Relaxed structures from a DFT study of the intrinsic stacking fault on (111) in a random zinc-blende ZnSe0.75Te0.25 alloy

They can include metastable forms and reference structures, such as a clean host or a free molecule. Learned potentials proposed many of the starting structures, and made any amorphous part.

The alloy (54 Se, 18 Te and 72 Zn atoms), relaxed in r2SCAN:
144
Lattice="12.259 -7.0777 0 0 14.1555 0 0 -2.3592 20.0445" pbc="T T T"
Zn 6.149 1.166 0.263
Zn 2.175 1.302 0.317
Zn 4.11 4.687 0.305
Zn 3.944 -2.291 0.412
Zn 8.29 -2.279 0.437
Zn 0.058 4.756 0.444
Zn 2.005 8.251 0.426
Zn 10.238 -5.765 0.488
Zn 10.237 1.123 0.453
Zn 8.174 4.549 0.474
Zn 12.206 4.6 0.458
Zn 5.976 8.198 0.492
Se 10.202 -5.878 2.949
Se 4.054 -2.432 2.866
Se 8.228 -2.359 2.894
Se 12.208 -2.308 2.918
Te 2.006 1.206 2.917
Te 6.184 1.175 2.884
Se 10.25 1.158 2.932
Se 8.233 4.698 2.943
Se 12.211 4.653 2.917
Te 4.094 4.769 2.923
Se 2.014 8.282 2.911
Se 6.112 8.268 2.945
Zn 8.157 -4.701 3.639
Zn 2.022 -1.302 3.636
Zn 6.119 -1.318 3.64
Zn 10.233 5.909 3.723
Zn 4.066 9.406 3.731
Zn 12.141 -4.611 3.805
Zn 10.202 -1.158 3.784
Zn 12.251 2.332 3.754
Zn 8.309 2.392 3.826
Zn 6.268 5.946 3.777
Zn 1.923 5.967 3.772
Zn 4.1 2.359 3.922
Te 2.005 -1.193 6.23
Se 12.233 2.298 6.229
Se 10.19 5.85 6.204
Se 2.002 5.888 6.235
Se 6.16 5.862 6.234
Se 4.062 9.373 6.201
Te 8.176 -4.721 6.261
Se 12.242 -4.635 6.273
Te 6.136 -1.154 6.256
Se 10.274 -1.145 6.261
Se 8.228 2.389 6.289
Se 4.076 2.428 6.363
Zn 4.079 7.017 6.926
Zn 12.115 -6.998 6.985
Zn 2.019 10.469 7.018
Zn 8.303 0.054 7.106
Zn 6.159 3.54 7.06
Zn 10.271 3.534 7.089
Zn 2.024 3.57 7.124
Zn 8.188 6.967 7.093
Zn 0.025 7.072 7.111
Zn 6.004 -3.587 7.174
Zn 10.278 -3.44 7.164
Zn 4.055 0.117 7.187
Se 6.146 3.506 9.521
Te 4.089 7.02 9.54
Se 8.198 7.081 9.547
Te 12.227 -7.034 9.597
Se 6.163 -3.466 9.626
Se 10.212 -3.468 9.633
Se 12.214 -0.058 9.59
Se 4.121 0.041 9.642
Se 8.213 0.008 9.572
Se 2.027 3.536 9.612
Se 10.192 3.49 9.563
Te 2.049 10.586 9.625
Zn 6.189 1.186 10.322
Zn 8.155 4.712 10.279
Zn 6.215 8.328 10.31
Zn 8.198 -2.304 10.444
Zn 10.219 1.149 10.416
Zn 4.112 4.569 10.437
Zn 10.119 -5.791 10.451
Zn 4.172 -2.289 10.506
Zn 2.13 1.23 10.495
Zn 0.006 4.705 10.484
Zn 12.142 4.673 10.497
Zn 1.932 8.145 10.513
Se 10.282 -5.812 12.919
Se 8.227 -2.344 12.944
Te 6.133 1.146 12.949
Se 10.284 1.1 12.894
Se 4.009 4.665 12.916
Te 8.183 4.712 12.883
Te 6.113 8.328 12.911
Se 4.056 -2.339 12.98
Se 2.025 1.188 12.971
Se 0.012 4.71 12.967
Se 1.961 8.236 12.967
Se 0.03 11.797 12.961
Zn 12.252 -7.065 13.746
Zn 10.317 3.424 13.675
Zn 3.968 7.009 13.668
Zn 8.307 7.175 13.718
Zn 10.24 -3.513 13.808
Zn 6.143 -3.368 13.816
Zn 3.976 -0.041 13.845
Zn 8.302 -0.04 13.825
Zn 12.256 -0.048 13.826
Zn 2.011 3.517 13.808
Zn 2.05 10.587 13.764
Zn 6.014 3.597 13.859
Se 0.054 0.052 16.233
Se 2.066 10.625 16.25
Se 10.259 -3.513 16.298
Se 6.146 -3.406 16.283
Se 4.068 -0.003 16.312
Se 8.184 -0.048 16.301
Se 12.229 -0.049 16.313
Se 2.018 3.524 16.289
Se 6.037 3.48 16.317
Te 10.225 3.453 16.272
Te 4.018 7.077 16.281
Te 8.235 7.128 16.31
Zn 0.085 11.875 17.011
Zn 8.226 -2.37 17.13
Zn 4.069 -2.345 17.099
Zn 6.143 1.13 17.077
Zn 2.057 1.196 17.086
Zn 8.048 4.644 17.099
Zn 0.022 4.708 17.149
Zn 6.112 8.431 17.056
Zn 10.375 -5.825 17.191
Zn 10.204 1.016 17.21
Zn 4.038 4.625 17.189
Zn 1.896 8.322 17.171
Se 6.139 1.148 19.549
Se 4.1 -2.343 19.563
Se 8.224 -2.344 19.596
Se 2.053 1.246 19.554
Se 0.005 4.714 19.634
Se 4.004 4.687 19.644
Se 1.978 8.236 19.644
Te 0.041 11.797 19.616
Se 10.301 -5.818 19.661
Se 10.202 1.069 19.674
Te 8.144 4.671 19.702
Te 6.114 8.308 19.661

The alloy (54 Se, 18 Te and 72 Zn atoms), relaxed in r2SCAN:
144
Lattice="12.259 -7.0777 0 0 14.1555 0 2.0432 1.1796 20.0443" pbc="T T T"
Zn 6.147 1.165 0.265
Zn 2.179 1.291 0.311
Zn 4.109 4.699 0.299
Zn 10.236 1.133 0.443
Zn 0.048 4.755 0.438
Zn 2.01 8.243 0.419
Zn 3.948 11.867 0.411
Zn 10.24 -5.759 0.506
Zn 8.299 -2.276 0.454
Zn 8.182 4.553 0.469
Zn 12.202 4.597 0.46
Zn 5.973 8.189 0.494
Se 8.233 -2.361 2.908
Se 12.204 -2.311 2.916
Te 2.01 1.2 2.914
Te 6.184 1.169 2.885
Se 10.247 1.159 2.925
Se 8.234 4.699 2.939
Se 12.209 4.651 2.918
Te 4.091 4.771 2.918
Se 2.012 8.278 2.905
Se 6.111 8.262 2.947
Se 4.055 11.722 2.867
Se 10.203 8.276 2.962
Zn 6.12 -1.323 3.647
Zn 8.155 9.45 3.645
Zn 2.021 12.849 3.638
Zn 12.249 2.329 3.747
Zn 10.233 5.906 3.727
Zn 4.064 9.402 3.726
Zn 12.147 -4.614 3.807
Zn 10.206 -1.154 3.789
Zn 8.306 2.393 3.821
Zn 6.266 5.941 3.777
Zn 1.92 5.966 3.771
Zn 4.103 2.36 3.917
Se 12.227 2.301 6.224
Se 10.192 5.85 6.207
Se 1.998 5.893 6.236
Se 6.155 5.861 6.233
Se 4.061 9.371 6.196
Te 2.007 12.96 6.232
Se 12.252 -4.636 6.274
Te 6.145 -1.16 6.264
Se 10.28 -1.141 6.265
Se 8.223 2.396 6.285
Te 8.177 9.429 6.266
Se 4.088 2.433 6.359
Zn 4.076 7.018 6.926
Zn 12.118 7.155 6.992
Zn 2.016 10.462 7.012
Zn 12.285 0.005 7.121
Zn 8.309 0.065 7.104
Zn 6.163 3.548 7.081
Zn 10.265 3.534 7.089
Zn 2.036 3.573 7.119
Zn 8.183 6.958 7.09
Zn 10.284 -3.444 7.155
Zn 4.062 0.119 7.171
Zn 6.001 10.558 7.179
Se 6.155 3.522 9.547
Te 4.084 7.018 9.542
Se 8.184 7.057 9.544
Se 10.215 -3.476 9.619
Se 4.126 0.043 9.624
Se 8.224 0.03 9.568
Se 12.219 -0.035 9.603
Se 2.048 3.543 9.603
Se 10.178 3.486 9.565
Te 12.223 7.11 9.605
Te 2.041 10.567 9.617
Se 6.153 10.667 9.629
Zn 6.188 1.193 10.317
Zn 8.169 4.71 10.337
Zn 6.212 8.298 10.329
Zn 12.278 -2.364 10.437
Zn 8.19 -2.291 10.386
Zn 10.09 8.345 10.43
Zn 2.135 1.234 10.471
Zn 10.226 1.165 10.454
Zn 4.121 4.585 10.471
Zn 12.131 4.644 10.489
Zn 4.152 11.868 10.472
Zn 1.95 8.14 10.555
Se 8.207 -2.308 12.867
Se 12.293 -2.348 12.906
Se 10.299 1.14 12.945
Se 2.02 1.197 12.939
Te 6.121 1.162 12.941
Se 12.272 4.665 12.949
Te 6.116 8.291 12.935
Se 10.217 8.303 12.892
Se 4.016 11.822 12.94
Se 4.03 4.696 12.958
Te 8.217 4.715 12.959
Se 2.003 8.226 13.018
Zn 10.238 -3.505 13.623
Zn 12.232 7.057 13.604
Zn 6.122 10.793 13.683
Zn 3.968 -0.044 13.82
Zn 8.299 -0.019 13.797
Zn 12.273 -0.047 13.825
Zn 10.328 3.44 13.849
Zn 2.015 3.529 13.776
Zn 3.993 7.018 13.824
Zn 2.039 10.586 13.797
Zn 6.031 3.602 13.885
Zn 8.273 7.164 13.87
Te 10.256 -3.493 16.24
Te 12.248 7.01 16.222
Se 4.081 0.015 16.287
Se 12.299 0.009 16.309
Se 8.206 0.097 16.267
Se 10.222 3.47 16.317
Se 2.093 3.591 16.253
Se 6.118 3.553 16.342
Se 8.122 7.021 16.323
Se 4.059 7.054 16.302
Se 2.022 10.572 16.297
Te 6.073 10.666 16.291
Zn 2.095 1.26 17.023
Zn 8.177 -2.193 17.099
Zn 10.265 1.146 17.139
Zn 6.124 1.185 17.07
Zn 4.095 4.735 17.113
Zn 8.199 4.675 17.097
Zn 2.062 8.249 17.144
Zn 6.098 8.181 17.139
Zn 10.107 8.206 17.114
Zn 12.392 -2.304 17.179
Zn 12.248 4.566 17.175
Zn 3.931 11.866 17.19
Se 6.15 1.191 19.544
Te 2.074 1.179 19.624
Se 10.266 1.192 19.603
Se 12.248 4.615 19.65
Se 8.185 4.691 19.563
Se 4.093 4.783 19.571
Se 6.051 8.232 19.611
Se 2.046 8.255 19.63
Te 8.17 -2.312 19.688
Se 12.335 -2.286 19.654
Te 10.195 8.22 19.71
Se 4.021 11.773 19.656

The alloy (54 Se, 18 Te and 72 Zn atoms), relaxed in r2SCAN:
144
Lattice="12.259 -7.0777 0 0 14.1555 0 -2.0432 1.1796 20.0448" pbc="T T T"
Zn 6.15 1.162 0.261
Zn 2.182 1.305 0.327
Zn 4.1 4.701 0.313
Zn 8.292 -2.275 0.441
Zn 10.229 1.125 0.442
Zn 0.057 4.748 0.443
Zn 2.015 8.251 0.422
Zn 3.944 11.873 0.417
Zn 10.231 -5.771 0.487
Zn 8.178 4.558 0.463
Zn 12.207 4.595 0.453
Zn 5.972 8.191 0.5
Se 10.203 -5.882 2.948
Se 8.231 -2.36 2.898
Te 2.012 1.204 2.925
Te 6.186 1.171 2.882
Se 10.247 1.156 2.923
Se 8.236 4.7 2.934
Se -0.052 4.765 2.918
Te 4.092 4.775 2.929
Se 2.017 8.28 2.908
Se -0.046 11.727 2.913
Se 4.056 11.724 2.871
Se 6.113 8.265 2.951
Zn 8.16 -4.705 3.639
Zn 6.122 -1.32 3.647
Zn 2.021 12.849 3.64
Zn 10.234 5.906 3.722
Zn -0.008 9.406 3.745
Zn 4.066 9.405 3.733
Zn 10.203 -1.157 3.784
Zn 8.308 2.394 3.818
Zn -0.116 2.462 3.806
Zn 6.273 5.943 3.778
Zn 1.918 5.967 3.776
Zn 4.106 2.363 3.921
Se 1.992 5.89 6.24
Se 6.163 5.863 6.235
Se 10.19 5.85 6.204
Se -0.03 9.373 6.222
Se 4.057 9.373 6.202
Te 2.003 12.961 6.234
Te 6.139 -1.153 6.263
Se 10.273 -1.144 6.262
Se -0.011 2.443 6.273
Se 8.221 2.396 6.282
Te 8.179 9.43 6.261
Se 4.08 2.437 6.362
Zn 4.077 7.013 6.913
Zn 2.01 10.465 7.021
Zn -0.145 14.235 6.987
Zn 8.307 0.065 7.105
Zn 6.159 3.547 7.074
Zn 10.268 3.532 7.078
Zn 2.028 3.573 7.131
Zn 8.19 6.965 7.104
Zn 0.017 7.077 7.123
Zn 10.282 -3.444 7.159
Zn 4.056 0.126 7.175
Zn 6.005 10.563 7.17
Se 6.146 3.514 9.538
Te 4.087 7.005 9.525
Se 6.168 -3.481 9.618
Se 10.22 -3.478 9.625
Te -0.035 0.04 9.599
Se 8.227 0.025 9.571
Se 4.123 0.056 9.627
Se 2.036 3.539 9.621
Se 10.186 3.483 9.551
Se -0.055 7.027 9.605
Se 8.2 7.066 9.56
Te 2.033 10.576 9.628
Zn 6.195 1.189 10.323
Zn 8.167 4.695 10.301
Zn 6.205 8.304 10.304
Zn 4.169 -2.278 10.449
Zn 8.208 -2.293 10.4
Zn 10.116 -5.798 10.464
Zn 2.124 1.229 10.493
Zn 10.222 1.169 10.459
Zn 4.115 4.576 10.474
Zn 0.009 4.705 10.477
Zn 1.946 8.124 10.511
Zn -0.144 11.746 10.494
Se 10.269 -5.821 12.935
Se 4.046 -2.316 12.909
Se 8.243 -2.312 12.889
Te 6.143 1.15 12.949
Te 8.208 4.685 12.911
Te 6.092 8.298 12.904
Se 2.008 1.186 12.969
Se 10.29 1.151 12.953
Se 0.019 4.716 12.956
Se 4.022 4.674 12.963
Se 1.993 8.206 12.964
Se -0.021 11.787 12.957
Zn 2.035 10.592 13.634
Zn 6.149 -3.357 13.667
Zn 8.283 7.153 13.712
Zn 10.232 -3.496 13.765
Zn 3.977 -0.03 13.814
Zn 8.311 -0.032 13.838
Zn 2.011 3.513 13.81
Zn 0.004 7.039 13.812
Zn 3.975 7.005 13.797
Zn -0.012 14.145 13.754
Zn 10.314 3.449 13.866
Zn 6.035 3.592 13.884
Se 10.274 -3.478 16.247
Se 0.013 0.013 16.243
Te 6.179 -3.463 16.272
Se 8.238 0.02 16.319
Se 4.075 0.092 16.279
Se 2.037 3.534 16.287
Se 6.1 3.503 16.342
Se 10.206 3.48 16.342
Se 4.001 6.994 16.275
Te 8.185 7.026 16.301
Se -0.018 7.054 16.292
Te 1.991 10.62 16.256
Zn 10.31 -5.805 17.033
Zn 4.065 -2.202 17.096
Zn 2.019 1.192 17.087
Zn 6.165 1.151 17.098
Zn 0.028 4.729 17.085
Zn 4.075 4.678 17.12
Zn 5.987 8.205 17.072
Zn 8.326 -2.29 17.196
Zn 10.255 1.161 17.176
Zn 8.159 4.564 17.185
Zn 2.012 8.16 17.155
Zn -0.128 11.864 17.17
Te -1.997 1.183 19.633
Se 2.057 1.199 19.555
Se 6.177 1.19 19.577
Se 4.084 4.693 19.577
Se 0.013 4.783 19.554
Se 1.966 8.23 19.621
Se -0.057 11.777 19.643
Te 4.071 -2.312 19.687
Se 8.253 -2.285 19.664
Se 10.225 1.173 19.651
Se 8.159 4.61 19.659
Te 6.091 8.218 19.682

The alloy (54 Se, 18 Te and 72 Zn atoms), relaxed in r2SCAN:
144
Lattice="12.259 -7.0777 0 0 14.1555 0 2.0432 1.1796 20.0449" pbc="T T T"
Zn 6.137 1.17 0.279
Zn 2.154 1.286 0.3
Zn 4.089 4.694 0.322
Zn 8.285 -2.272 0.445
Zn 12.267 -2.347 0.433
Zn 8.201 4.562 0.444
Zn 2.007 8.242 0.411
Zn 3.962 11.88 0.423
Zn 10.251 -5.751 0.531
Zn 10.223 1.138 0.456
Zn 12.229 4.598 0.467
Zn 5.991 8.201 0.482
Se 8.227 -2.361 2.899
Se 12.191 -2.319 2.912
Te 2.001 1.197 2.906
Te 6.181 1.172 2.898
Se 10.241 1.166 2.934
Se 12.221 4.65 2.921
Se 8.239 4.702 2.923
Te 4.084 4.77 2.935
Se 2.01 8.277 2.901
Se 6.118 8.263 2.937
Se 4.066 11.721 2.873
Se 10.213 8.28 2.977
Zn 8.157 9.452 3.642
Zn 2.031 12.849 3.64
Zn 6.124 -1.32 3.658
Zn 10.238 5.903 3.722
Zn 4.067 9.397 3.721
Zn 12.152 -4.611 3.823
Zn 10.198 -1.154 3.783
Zn 12.25 2.328 3.752
Zn 8.303 2.402 3.827
Zn 6.271 5.941 3.768
Zn 1.905 5.964 3.767
Zn 4.091 2.354 3.92
Se 12.229 2.299 6.228
Se 10.194 5.847 6.203
Se 1.986 5.887 6.235
Se 6.158 5.86 6.226
Se 4.061 9.366 6.192
Te 2.01 12.957 6.232
Se 12.249 -4.636 6.286
Te 6.139 -1.159 6.274
Se 10.271 -1.142 6.259
Se 8.221 2.398 6.292
Te 8.175 9.428 6.263
Se 4.074 2.43 6.363
Zn 4.071 7.009 6.913
Zn 12.121 7.151 6.988
Zn 2.019 10.461 7.015
Zn 12.275 0 7.12
Zn 8.306 0.063 7.108
Zn 6.153 3.546 7.072
Zn 10.268 3.535 7.091
Zn 2.029 3.573 7.136
Zn 8.188 6.958 7.09
Zn 10.277 -3.44 7.155
Zn 4.056 0.12 7.186
Zn 6.002 10.555 7.178
Se 6.139 3.518 9.537
Te 4.074 7.01 9.528
Se 8.204 7.061 9.544
Se 10.21 -3.468 9.621
Se 4.125 0.045 9.639
Se 8.224 0.021 9.574
Se 12.198 -0.041 9.6
Se 2.034 3.541 9.626
Se 10.193 3.499 9.567
Te 12.239 7.111 9.598
Te 2.055 10.573 9.621
Se 6.166 10.659 9.629
Zn 6.195 1.191 10.312
Zn 8.157 4.701 10.302
Zn 6.21 8.283 10.297
Zn 8.191 -2.298 10.413
Zn 10.213 1.18 10.448
Zn 10.124 8.359 10.42
Zn 12.262 -2.364 10.455
Zn 2.132 1.232 10.496
Zn 4.108 4.585 10.475
Zn 12.153 4.661 10.492
Zn 1.931 8.136 10.518
Zn 4.179 11.865 10.469
Se 8.209 -2.317 12.898
Se 12.259 -2.341 12.925
Te 6.133 1.161 12.928
Se 10.279 1.157 12.933
Te 8.196 4.708 12.909
Se 12.303 4.694 12.949
Te 6.112 8.259 12.891
Se 10.269 8.325 12.874
Se 4.066 11.822 12.929
Se 2.027 1.186 12.966
Se 4.007 4.697 12.958
Se 1.964 8.216 12.967
Zn 12.271 -4.672 13.72
Zn 10.339 5.992 13.665
Zn 3.948 9.487 13.67
Zn 8.273 9.502 13.666
Zn 6.128 -1.301 13.802
Zn 10.24 -1.171 13.759
Zn 3.998 2.397 13.825
Zn 12.251 2.36 13.811
Zn 2.005 5.893 13.801
Zn 2.052 12.984 13.76
Zn 8.303 2.278 13.862
Zn 6.018 5.823 13.853
Se 12.321 -4.646 16.201
Se 10.252 -1.136 16.245
Se 2.066 12.982 16.249
Se 6.103 -1.135 16.27
Se 8.188 2.313 16.325
Se 12.248 2.326 16.294
Se 4.081 2.379 16.281
Se 6.079 5.819 16.323
Se 2.007 5.874 16.284
Te 10.274 5.878 16.273
Te 4.024 9.44 16.295
Te 8.195 9.47 16.261
Zn 8.177 -2.202 17.049
Zn 2.036 1.185 16.983
Zn 12.248 -2.35 17.117
Zn 6.113 1.193 17.068
Zn 10.235 1.178 17.131
Zn 4.023 4.709 17.114
Zn 8.11 4.654 17.124
Zn 10.378 8.343 17.107
Zn 12.391 4.635 17.168
Zn 6.123 8.143 17.174
Zn 1.923 8.172 17.187
Zn 4.091 11.907 17.18
Se 6.14 1.203 19.55
Se 12.295 -2.3 19.615
Te 2.056 1.165 19.599
Se 10.256 1.203 19.604
Se 12.283 4.619 19.648
Se 8.169 4.698 19.589
Se 4.071 4.783 19.576
Se 6.06 8.227 19.64
Te 8.164 -2.304 19.654
Se 2.019 8.237 19.664
Te 10.229 8.24 19.707
Se 4.055 11.78 19.654

The alloy (54 Se, 18 Te and 72 Zn atoms), relaxed in r2SCAN:
144
Lattice="12.259 -7.0777 0 0 14.1555 0 -2.0432 1.1796 20.0444" pbc="T T T"
Zn 6.135 1.174 0.273
Zn 2.185 1.308 0.333
Zn 4.081 4.698 0.311
Zn 3.97 -2.293 0.422
Zn 10.219 1.141 0.433
Zn 0.037 4.756 0.436
Zn -0.025 11.651 0.427
Zn 10.232 -5.754 0.497
Zn 8.271 -2.254 0.453
Zn 8.174 4.56 0.485
Zn 2.015 8.233 0.454
Zn 5.98 8.185 0.467
Se 8.218 -2.355 2.903
Te 2.013 1.207 2.93
Te 6.18 1.176 2.894
Se 10.243 1.165 2.919
Se 8.233 4.702 2.948
Se -0.06 4.766 2.915
Te 4.083 4.773 2.928
Se 2.012 8.273 2.929
Se 6.115 8.262 2.925
Se -0.039 11.718 2.896
Se 4.065 11.72 2.873
Se 10.201 -5.877 2.954
Zn 8.152 -4.703 3.635
Zn 2.023 12.846 3.629
Zn 6.117 -1.313 3.661
Zn 10.245 5.903 3.711
Zn 4.073 9.398 3.727
Zn 10.197 -1.151 3.777
Zn 8.306 2.394 3.827
Zn -0.117 2.465 3.809
Zn 6.263 5.946 3.774
Zn 1.91 5.959 3.785
Zn -0.013 9.407 3.753
Zn 4.102 2.366 3.934
Se 10.201 5.847 6.195
Se 1.99 5.887 6.247
Se 6.159 5.862 6.232
Se -0.028 9.376 6.228
Se 4.065 9.366 6.198
Te 2.01 12.957 6.225
Te 6.14 -1.157 6.275
Se 10.27 -1.142 6.255
Se -0.012 2.441 6.277
Se 8.225 2.398 6.292
Te 8.176 9.429 6.257
Se 4.078 2.434 6.373
Zn 4.074 7.011 6.924
Zn 2.022 10.463 7.016
Zn -0.136 14.23 6.987
Zn 8.307 0.065 7.108
Zn 6.158 3.548 7.075
Zn 10.272 3.536 7.088
Zn 2.024 3.571 7.138
Zn 8.195 6.959 7.083
Zn 0.013 7.076 7.119
Zn 10.279 -3.441 7.152
Zn 4.056 0.121 7.183
Zn 6.005 10.557 7.179
Se 6.137 3.518 9.539
Te 4.075 7.01 9.538
Se 8.209 7.061 9.538
Se 6.163 -3.496 9.629
Se 10.21 -3.471 9.619
Te -0.021 0.034 9.599
Se 4.122 0.048 9.637
Se 8.219 0.026 9.574
Se 2.026 3.543 9.628
Se 10.195 3.496 9.564
Se -0.07 7.032 9.599
Te 2.055 10.575 9.623
Zn 6.19 1.193 10.317
Zn 8.16 4.7 10.292
Zn 6.217 8.282 10.295
Zn 10.125 -5.797 10.429
Zn 8.191 -2.296 10.398
Zn 4.18 -2.285 10.475
Zn 2.131 1.235 10.493
Zn 10.209 1.179 10.452
Zn 4.104 4.58 10.475
Zn -0.006 4.712 10.47
Zn 1.921 8.134 10.508
Zn -0.107 11.739 10.493
Se 10.273 -5.83 12.887
Se 4.073 -2.321 12.936
Se 8.217 -2.311 12.881
Te 6.13 1.165 12.937
Se 10.276 1.154 12.938
Se -0.007 4.736 12.944
Te 8.202 4.7 12.896
Te 6.128 8.257 12.887
Se 2.031 1.192 12.962
Se 4.003 4.682 12.959
Se 1.951 8.212 12.954
Se 0.042 11.773 12.952
Zn 3.943 9.481 13.618
Zn 8.282 -4.632 13.668
Zn 0.022 2.399 13.738
Zn 10.332 5.988 13.671
Zn 6.154 -1.298 13.804
Zn 2.043 -1.156 13.756
Zn 10.228 -1.17 13.778
Zn 6.02 5.806 13.825
Zn 2.009 5.892 13.798
Zn -0.015 9.439 13.814
Zn 8.303 2.279 13.868
Zn 3.995 2.387 13.854
Se 2.044 -1.149 16.244
Se 0.083 2.418 16.221
Te 4.018 9.427 16.23
Te 8.199 -4.648 16.264
Se 6.161 -1.13 16.274
Se 10.224 -1.13 16.273
Se 8.189 2.315 16.332
Se 4.081 2.356 16.318
Se 6.084 5.788 16.292
Se 2.022 5.87 16.279
Te 10.246 5.864 16.279
Se -0.032 9.408 16.299
Zn 4.107 -2.24 17.036
Zn 10.367 -5.819 17.073
Zn 2.046 1.18 17.084
Zn 6.133 1.19 17.097
Zn -0.023 4.74 17.071
Zn 4.04 4.699 17.121
Zn 6.125 8.12 17.063
Zn 8.186 -2.207 17.193
Zn 10.219 1.185 17.168
Zn 8.091 4.635 17.168
Zn 1.919 8.184 17.152
Zn 0.121 11.721 17.171
Se -0.01 4.784 19.547
Te 4.085 -2.318 19.644
Se 2.055 1.193 19.559
Se 6.16 1.21 19.583
Se 8.15 4.63 19.648
Se 4.076 4.704 19.584
Se 1.95 8.227 19.623
Se -0.006 11.739 19.649
Se 8.219 -2.262 19.666
Te -1.996 1.177 19.666
Se 10.215 1.184 19.65
Te 6.119 8.208 19.678

The alloy (54 Se, 18 Te and 72 Zn atoms), relaxed in r2SCAN:
144
Lattice="12.259 -7.0777 0 0 14.1555 0 0 -2.3592 20.0435" pbc="T T T"
Zn 6.142 1.209 0.302
Zn 2.17 1.305 0.33
Zn 4.096 4.71 0.29
Zn 3.954 -2.303 0.38
Zn 8.276 -2.266 0.428
Zn 10.237 1.161 0.448
Zn 0.05 4.762 0.449
Zn 2.001 8.23 0.442
Zn 10.247 -5.785 0.486
Zn 8.182 4.572 0.46
Zn 12.219 4.578 0.469
Zn 5.979 8.175 0.514
Se 4.062 -2.439 2.845
Se 10.204 -5.886 2.946
Se 8.218 -2.357 2.888
Se 12.203 -2.307 2.923
Te 2.002 1.204 2.927
Te 6.18 1.185 2.914
Se 10.249 1.172 2.929
Se 12.218 4.643 2.923
Se 8.237 4.703 2.932
Te 4.086 4.775 2.914
Se 2.012 8.272 2.921
Se 6.116 8.254 2.956
Zn 8.16 -4.702 3.631
Zn 2.032 -1.31 3.629
Zn 6.113 -1.318 3.645
Zn 10.238 5.904 3.723
Zn 4.068 9.403 3.725
Zn 12.137 -4.612 3.809
Zn 10.194 -1.15 3.772
Zn 12.253 2.327 3.764
Zn 8.311 2.404 3.832
Zn 6.267 5.933 3.78
Zn 1.919 5.962 3.785
Zn 4.09 2.371 3.929
Te 2.012 -1.198 6.224
Se 12.233 2.299 6.237
Se 10.196 5.85 6.203
Se 1.994 5.889 6.246
Se 6.159 5.859 6.235
Se 4.063 9.371 6.196
Te 8.179 -4.723 6.254
Se 12.243 -4.634 6.277
Te 6.136 -1.157 6.264
Se 10.268 -1.138 6.251
Se 8.226 2.401 6.296
Se 4.073 2.437 6.369
Zn 4.077 7.015 6.923
Zn 12.124 -7.002 6.984
Zn 2.022 10.466 7.022
Zn 8.302 0.064 7.104
Zn 6.155 3.545 7.078
Zn 10.273 3.537 7.094
Zn 2.021 3.573 7.136
Zn 8.19 6.963 7.087
Zn 0.014 7.074 7.119
Zn 6.007 -3.596 7.174
Zn 10.277 -3.435 7.152
Zn 4.055 0.123 7.182
Se 6.138 3.513 9.541
Te 4.083 7.01 9.537
Se 8.206 7.062 9.542
Te 12.24 -7.047 9.597
Se 6.167 -3.495 9.626
Se 10.209 -3.464 9.618
Se 12.195 -0.052 9.599
Se 4.117 0.046 9.636
Se 8.215 0.019 9.571
Se 2.024 3.541 9.624
Se 10.198 3.494 9.568
Te 2.056 10.572 9.628
Zn 6.187 1.186 10.317
Zn 8.161 4.699 10.292
Zn 6.219 8.289 10.307
Zn 10.126 -5.791 10.413
Zn 8.189 -2.298 10.413
Zn 10.209 1.171 10.438
Zn 12.256 -2.37 10.474
Zn 4.183 -2.287 10.471
Zn 2.127 1.237 10.499
Zn 4.101 4.577 10.467
Zn 12.154 4.66 10.501
Zn 1.928 8.129 10.507
Se 10.277 -5.813 12.868
Se 4.077 -2.323 12.93
Se 8.212 -2.316 12.901
Se 10.276 1.139 12.919
Te 6.121 1.156 12.937
Se 3.992 4.684 12.948
Te 8.202 4.706 12.894
Te 6.129 8.273 12.901
Se 12.252 -2.35 12.951
Se 2.022 1.202 12.97
Se 1.962 8.206 12.953
Se 0.045 11.778 12.959
Zn 10.332 6.018 13.649
Zn 3.938 9.491 13.642
Zn 8.298 -4.639 13.693
Zn 6.146 -1.304 13.826
Zn 10.233 -1.178 13.784
Zn 2.062 -1.15 13.751
Zn 8.304 2.269 13.834
Zn 12.244 2.345 13.785
Zn 0.012 2.398 13.767
Zn 6.004 5.813 13.801
Zn 2.002 5.888 13.808
Zn 3.992 2.395 13.852
Se 2.086 -1.132 16.235
Te 8.228 -4.674 16.295
Se 6.148 -1.142 16.299
Se 10.241 -1.149 16.278
Se 8.194 2.299 16.292
Se 12.225 2.297 16.261
Se 0.055 2.409 16.263
Se 4.079 2.37 16.315
Se 6.052 5.791 16.262
Se 2.003 5.859 16.293
Te 10.25 5.916 16.251
Te 4.003 9.437 16.259
Zn 8.091 4.642 17.038
Zn 6.123 8.117 17.043
Zn 0.131 11.714 17.012
Zn 12.242 -2.357 17.135
Zn 4.104 -2.248 17.131
Zn 2.041 1.202 17.081
Zn 6.131 1.199 17.075
Zn 10.214 1.169 17.15
Zn 4.022 4.706 17.142
Zn 10.374 -5.823 17.237
Zn 8.195 -2.216 17.173
Zn 1.909 8.165 17.171
Se 12.247 -2.358 19.63
Se 4.112 -2.319 19.592
Se 8.212 -2.302 19.635
Se 10.208 1.103 19.633
Se 2.041 1.247 19.554
Se 6.132 1.178 19.554
Se 4.002 4.709 19.615
Se 1.983 8.197 19.647
Te 0.057 11.762 19.622
Se 10.291 -5.824 19.696
Te 8.148 4.684 19.66
Te 6.123 8.263 19.651
